Relaxed surfaces of Li5V12O30 (C2/m)

Miller indices refer to the conventional cell with roughly a = 11.7 Å, b = 10.9 Å, c = 9.0 Å, beta = 110.2°. A slab's termination, or an adsorbate's site, needn't be the most stable one. Unless it was free, the lattice is the bulk crystal's, which may come from another functional.

A (001) slab with CO added as an adsorbate (1 C, 10 Li, 61 O and 24 V atoms, net moment 10 μB), relaxed in r2SCAN with the first 47 atoms held:
96
Lattice="7.9497 0 0 -0.4579 7.9365 0 0 0 29.7767" pbc="T T F"
O 4.129 3.607 5.98
O 1.614 0.939 6.073
O 6.782 1.102 6.1
O 6.648 6.271 6.073
O 4.41 0.832 6.178
O 6.915 3.486 6.178
O 1.354 3.692 6.242
O 1.501 6.087 6.171
O 3.884 6.372 6.242
V 0.384 2.098 6.607
V 5.353 2.451 6.552
V 2.912 4.756 6.627
V -0.062 5.067 6.61
V 5.419 7.433 6.607
V 2.43 7.706 6.61
O 0.324 1.968 8.227
O 5.257 2.542 8.165
O 3.013 4.66 8.247
O -0.095 5.14 8.223
O 5.545 7.5 8.227
O 2.355 7.735 8.223
Li 7.619 0.312 9.285
Li 4.422 0.343 9.386
Li 7.404 3.502 9.386
Li 1.712 5.888 9.398
Li 4.185 3.553 9.462
O 6.533 1.338 10.549
O 3.505 1.907 10.508
O 1.047 4.063 10.531
O 5.79 4.328 10.508
O 3.496 6.657 10.531
O 0.387 7.138 10.502
V 3.475 1.75 12.126
V 5.945 4.366 12.126
V 0.5 7.032 12.122
V 6.432 1.433 12.17
V 0.969 4.093 12.15
V 3.461 6.734 12.15
O 4.879 0.395 12.434
O 7.379 3.042 12.434
O 2.483 0.18 12.532
O 7.455 5.447 12.532
O 1.908 5.704 12.45
O 4.985 2.798 12.632
O 7.652 0.281 12.712
O 2.208 2.929 12.682
O 4.695 5.563 12.682
O 6.315 1.543 14.565
O 0.865 4.197 14.595
O 3.352 6.831 14.599
O 0.575 6.961 14.646
O 3.535 1.643 14.746
O 6.054 4.314 14.744
O 1.139 1.429 14.838
O 3.652 4.057 14.827
O 6.13 6.719 14.845
V 7.537 0.392 15.106
V 2.098 3.027 15.126
V 4.593 5.666 15.13
V 2.543 0.073 15.151
V 5.059 2.729 15.156
V 7.563 5.395 15.153
O 7.441 0.493 16.725
O 2.06 3.101 16.745
O 5.173 2.626 16.776
O -0.236 5.43 16.771
O 4.517 5.69 16.751
O 2.053 7.854 16.768
Li 1.368 6.207 17.811
Li 1.579 1.481 17.885
Li 3.866 3.889 17.888
Li 6.101 6.231 17.914
Li 6.347 1.512 17.989
O 0.002 2.26 19.038
O 2.532 5.093 19.022
O 5.231 7.795 19.044
O 3.194 2.011 19.053
O 5.627 4.627 19.104
O 0.298 7.216 19.109
V 2.633 4.999 20.642
V 3.12 2.041 20.665
V 0.125 2.331 20.66
V 5.591 4.705 20.719
V 0.202 7.309 20.722
V 5.171 7.663 20.663
O 1.657 3.376 21.026
O 4.173 6.087 21.026
O 1.609 0.98 21.1
O 4.016 3.663 21.111
O 6.586 6.301 21.102
O 7.185 0.728 21.174
O 4.398 0.898 21.21
O 6.871 3.466 21.203
O 1.407 6.145 21.302
C 5.657 4.664 23.511
O 5.928 4.449 24.582

A (001) slab with CO added as an adsorbate (1 C, 10 Li, 61 O and 24 V atoms, net moment 10 μB), relaxed in r2SCAN with the first 47 atoms held:
96
Lattice="7.9497 0 0 -0.4579 7.9365 0 0 0 29.7767" pbc="T T F"
O 4.129 3.607 5.98
O 1.614 0.939 6.073
O 6.782 1.102 6.1
O 6.648 6.271 6.073
O 4.41 0.832 6.178
O 6.915 3.486 6.178
O 1.354 3.692 6.242
O 1.501 6.087 6.171
O 3.884 6.372 6.242
V 0.384 2.098 6.607
V 5.353 2.451 6.552
V 2.912 4.756 6.627
V -0.062 5.067 6.61
V 5.419 7.433 6.607
V 2.43 7.706 6.61
O 0.324 1.968 8.227
O 5.257 2.542 8.165
O 3.013 4.66 8.247
O -0.095 5.14 8.223
O 5.545 7.5 8.227
O 2.355 7.735 8.223
Li 7.619 0.312 9.285
Li 4.422 0.343 9.386
Li 7.404 3.502 9.386
Li 1.712 5.888 9.398
Li 4.185 3.553 9.462
O 6.533 1.338 10.549
O 3.505 1.907 10.508
O 1.047 4.063 10.531
O 5.79 4.328 10.508
O 3.496 6.657 10.531
O 0.387 7.138 10.502
V 3.475 1.75 12.126
V 5.945 4.366 12.126
V 0.5 7.032 12.122
V 6.432 1.433 12.17
V 0.969 4.093 12.15
V 3.461 6.734 12.15
O 4.879 0.395 12.434
O 7.379 3.042 12.434
O 2.483 0.18 12.532
O 7.455 5.447 12.532
O 1.908 5.704 12.45
O 4.985 2.798 12.632
O 7.652 0.281 12.712
O 2.208 2.929 12.682
O 4.695 5.563 12.682
O 6.316 1.543 14.565
O 0.865 4.197 14.595
O 3.352 6.832 14.595
O 0.575 6.962 14.645
O 3.534 1.644 14.746
O 6.055 4.314 14.745
O 1.138 1.429 14.844
O 3.652 4.058 14.827
O 6.131 6.718 14.842
V 7.535 0.391 15.107
V 2.099 3.027 15.128
V 4.592 5.667 15.127
V 2.542 0.074 15.152
V 5.06 2.729 15.155
V 7.565 5.394 15.151
O 7.432 0.484 16.728
O 2.064 3.104 16.747
O 4.514 5.698 16.747
O 5.174 2.624 16.775
O -0.231 5.433 16.768
O 2.055 7.854 16.769
Li 1.374 6.207 17.816
Li 1.599 1.483 17.893
Li 3.86 3.89 17.877
Li 6.11 6.268 17.892
Li 6.351 1.515 17.994
O 0.017 2.26 19.049
O 2.547 5.099 19.028
O 3.206 2.019 19.056
O 5.656 4.628 19.057
O 0.303 7.217 19.114
O 5.238 7.799 19.053
V 2.65 5.004 20.649
V 3.131 2.052 20.668
V 0.141 2.33 20.67
V 5.619 4.7 20.67
V 0.209 7.309 20.727
V 5.179 7.665 20.673
O 1.676 3.386 21.035
O 4.204 6.073 21.03
O 1.611 0.989 21.1
O 4.057 3.673 21.104
O 6.596 6.281 21.103
O 7.189 0.725 21.18
O 4.407 0.89 21.211
O 6.867 3.487 21.201
O 1.43 6.153 21.299
O 5.563 4.629 23.911
C 6.193 3.882 24.471

A (001) slab (10 Li, 60 O and 24 V atoms, net moment 10 μB), relaxed in r2SCAN with the first 47 atoms held:
94
Lattice="7.9497 0 0 -0.4579 7.9365 0 0 0 29.7767" pbc="T T F"
O 4.129 3.607 5.98
O 1.614 0.939 6.073
O 6.782 1.102 6.1
O 6.648 6.271 6.073
O 4.41 0.832 6.178
O 6.915 3.486 6.178
O 1.354 3.692 6.242
O 1.501 6.087 6.171
O 3.884 6.372 6.242
V 0.384 2.098 6.607
V 5.353 2.451 6.552
V 2.912 4.756 6.627
V -0.062 5.067 6.61
V 5.419 7.433 6.607
V 2.43 7.706 6.61
O 0.324 1.968 8.227
O 5.257 2.542 8.165
O 3.013 4.66 8.247
O -0.095 5.14 8.223
O 5.545 7.5 8.227
O 2.355 7.735 8.223
Li 7.619 0.312 9.285
Li 4.422 0.343 9.386
Li 7.404 3.502 9.386
Li 1.712 5.888 9.398
Li 4.185 3.553 9.462
O 6.533 1.338 10.549
O 3.505 1.907 10.508
O 1.047 4.063 10.531
O 5.79 4.328 10.508
O 3.496 6.657 10.531
O 0.387 7.138 10.502
V 3.475 1.75 12.126
V 5.945 4.366 12.126
V 0.5 7.032 12.122
V 6.432 1.433 12.17
V 0.969 4.093 12.15
V 3.461 6.734 12.15
O 4.879 0.395 12.434
O 7.379 3.042 12.434
O 2.483 0.18 12.532
O 7.455 5.447 12.532
O 1.908 5.704 12.45
O 4.985 2.798 12.632
O 7.652 0.281 12.712
O 2.208 2.929 12.682
O 4.695 5.563 12.682
O 6.316 1.542 14.565
O 0.865 4.197 14.596
O 3.351 6.831 14.594
O 0.574 6.962 14.645
O 3.534 1.643 14.745
O 6.054 4.314 14.746
O 1.138 1.429 14.841
O 3.651 4.057 14.827
O 6.13 6.719 14.844
V 7.536 0.391 15.107
V 2.098 3.026 15.128
V 4.591 5.667 15.127
V 2.542 0.074 15.15
V 5.059 2.728 15.155
V 7.564 5.394 15.152
O 7.436 0.489 16.728
O 2.064 3.1 16.747
O 4.511 5.697 16.747
O 5.171 2.621 16.775
O -0.231 5.434 16.77
O 2.055 7.853 16.768
Li 1.375 6.207 17.817
Li 1.591 1.475 17.895
Li 3.839 3.867 17.878
Li 6.102 6.258 17.89
Li 6.35 1.514 17.995
O 2.544 5.095 19.03
O 3.2 2.02 19.058
O 0.015 2.26 19.055
O 5.655 4.619 19.053
O 0.31 7.224 19.115
O 5.239 7.796 19.05
V 3.13 2.051 20.671
V 0.139 2.329 20.675
V 5.619 4.695 20.665
V 2.648 5.002 20.65
V 0.21 7.31 20.728
V 5.179 7.663 20.67
O 1.675 3.386 21.04
O 4.205 6.069 21.032
O 1.609 0.991 21.106
O 4.057 3.672 21.106
O 6.596 6.276 21.096
O 7.188 0.722 21.181
O 4.405 0.885 21.206
O 6.863 3.487 21.207
O 1.43 6.153 21.299
